Relaxed point defects in CaRu2Ge2 (I4/mmm)

Each is one defect in a periodic cell, named by the atoms that it adds and removes. Nearby atoms may have rearranged, and its site needn't be the most stable one. Unless it was free, the lattice is the bulk crystal's, which may come from another functional.

One Ca vacancy (Ca9Ge20Ru20), relaxed in r2SCAN:
49
Lattice="-8.518 4.259 0 -4.259 -8.518 0 -8.518 -4.259 9.9484" pbc="T T T"
Ca -8.533 -4.258 0.001
Ca -4.259 -4.275 0
Ca -8.518 0.016 0
Ca -4.244 -0.001 -0.001
Ge -10.664 -6.371 1.321
Ge -6.371 -6.409 1.321
Ge -10.667 -2.143 1.322
Ge -6.387 -2.129 1.336
Ge -2.11 -2.114 1.317
Ru -6.38 -8.522 2.498
Ru -12.776 -6.377 2.497
Ru -8.518 -6.392 2.468
Ru -10.662 -4.257 2.496
Ru -6.393 -4.267 2.476
Ru -12.779 -2.14 2.5
Ru -8.525 -2.118 2.476
Ru -4.249 -2.139 2.477
Ru -10.646 0.002 2.47
Ru -6.381 0.007 2.48
Ge -8.507 -8.523 3.638
Ge -8.529 -4.258 3.625
Ge -12.775 -0.01 3.638
Ge -8.518 0.014 3.639
Ge -12.781 -4.26 3.666
Ca -14.901 -6.386 4.984
Ca -10.646 -6.38 4.974
Ca -6.389 -6.389 4.974
Ca -10.649 -2.138 4.974
Ca -6.394 -2.132 4.965
Ge -12.777 -8.533 6.31
Ge -8.52 -8.508 6.31
Ge -12.766 -4.26 6.324
Ge -8.514 -4.258 6.283
Ge -12.788 0.005 6.311
Ru -8.516 -6.378 7.448
Ru -14.914 -8.525 7.469
Ru -10.649 -8.52 7.478
Ru -17.046 -6.379 7.472
Ru -12.771 -6.4 7.472
Ru -14.902 -4.251 7.473
Ru -10.634 -4.261 7.452
Ru -12.777 -2.126 7.48
Ru -8.519 -2.141 7.451
Ru -14.915 0.004 7.451
Ge -19.185 -6.404 8.632
Ge -14.908 -6.389 8.612
Ge -10.628 -6.375 8.627
Ge -14.924 -2.109 8.627
Ge -10.631 -2.147 8.627

One Ru vacancy (Ca10Ge20Ru19), relaxed in r2SCAN:
49
Lattice="-8.518 4.259 0 -4.259 -8.518 0 -8.518 -4.259 9.9484" pbc="T T T"
Ge -10.639 -6.401 1.317
Ge -6.394 -2.118 1.313
Ge -2.13 -2.129 1.298
Ge -6.36 -6.385 1.401
Ge -10.675 -2.135 1.404
Ru -6.397 -8.522 2.486
Ru -12.778 -6.376 2.478
Ru -8.504 -6.389 2.503
Ru -10.642 -4.268 2.492
Ru -6.388 -4.251 2.49
Ru -8.528 -2.131 2.5
Ru -4.258 -2.144 2.478
Ru -10.634 0.004 2.486
Ru -6.387 -0.002 2.489
Ge -12.781 -4.229 3.573
Ge -12.769 -0.031 3.575
Ge -8.529 -8.527 3.665
Ge -8.515 -4.259 3.68
Ge -8.504 0.006 3.664
Ca -14.908 -6.39 5.002
Ca -10.65 -6.394 5.001
Ca -14.91 -2.13 4.982
Ca -10.64 -2.127 4.979
Ca -6.384 -2.125 5.002
Ge -12.778 -8.519 6.314
Ge -8.52 -8.524 6.315
Ge -8.516 -4.256 6.321
Ge -12.775 -4.245 6.288
Ge -12.777 -0.01 6.298
Ru -12.777 -6.376 7.448
Ru -12.774 -10.645 7.479
Ru -14.909 -8.526 7.463
Ru -10.65 -8.525 7.472
Ru -17.046 -6.4 7.464
Ru -8.515 -6.391 7.463
Ru -14.901 -4.256 7.454
Ru -10.651 -4.25 7.462
Ru -12.763 -2.13 7.462
Ru -14.902 0.003 7.466
Ge -19.17 -6.393 8.639
Ge -14.907 -6.39 8.604
Ge -10.649 -6.385 8.604
Ge -14.9 -2.129 8.613
Ge -10.639 -2.129 8.638
Ca -17.034 -8.52 9.928
Ca -12.779 -8.509 9.944
Ca -17.027 -4.264 9.923
Ca -12.782 -4.256 9.924
Ca -17.032 -0.008 9.947

One Ge vacancy (Ca10Ge19Ru20), relaxed in r2SCAN:
49
Lattice="-8.518 4.259 0 -4.259 -8.518 0 -8.518 -4.259 9.9484" pbc="T T T"
Ca -8.525 -4.288 0.039
Ca -4.291 -4.308 0.023
Ca -8.482 0.045 0.004
Ca -4.214 -0.003 0.024
Ge -2.14 -2.197 1.243
Ge -10.572 -2.119 1.244
Ge -10.652 -6.371 1.31
Ge -6.398 -2.132 1.351
Ge -6.313 -6.465 1.459
Ru -6.268 -8.689 2.516
Ru -8.526 -6.39 2.496
Ru -6.432 -4.272 2.521
Ru -12.599 -2.243 2.515
Ru -8.532 -2.07 2.508
Ru -4.253 -2.14 2.48
Ru -10.661 -0.001 2.476
Ru -6.386 0.028 2.486
Ru -12.787 -6.023 2.583
Ru -11.014 -4.249 2.58
Ge -8.48 -8.527 3.629
Ge -8.646 -4.238 3.589
Ge -12.791 -0.035 3.629
Ge -8.53 0.135 3.603
Ca -6.38 -6.4 4.945
Ca -14.914 -6.396 5.001
Ca -10.64 -6.39 4.994
Ca -10.638 -2.118 5.006
Ca -6.396 -2.133 4.963
Ge -12.781 -8.517 6.298
Ge -8.516 -8.527 6.298
Ge -12.775 -4.263 6.286
Ge -8.516 -4.258 6.284
Ge -12.763 -0.005 6.306
Ru -10.646 -8.529 7.448
Ru -12.784 -6.38 7.45
Ru -8.508 -6.391 7.444
Ru -14.891 -4.265 7.447
Ru -10.657 -4.257 7.441
Ru -14.9 -0.007 7.443
Ru -14.9 -8.527 7.482
Ru -17.027 -6.394 7.46
Ru -12.762 -2.148 7.454
Ru -8.517 -2.131 7.455
Ge -19.158 -6.398 8.595
Ge -14.903 -6.389 8.627
Ge -10.645 -6.395 8.581
Ge -14.897 -2.132 8.602
Ge -10.639 -2.145 8.639
Ca -8.531 -4.254 9.886
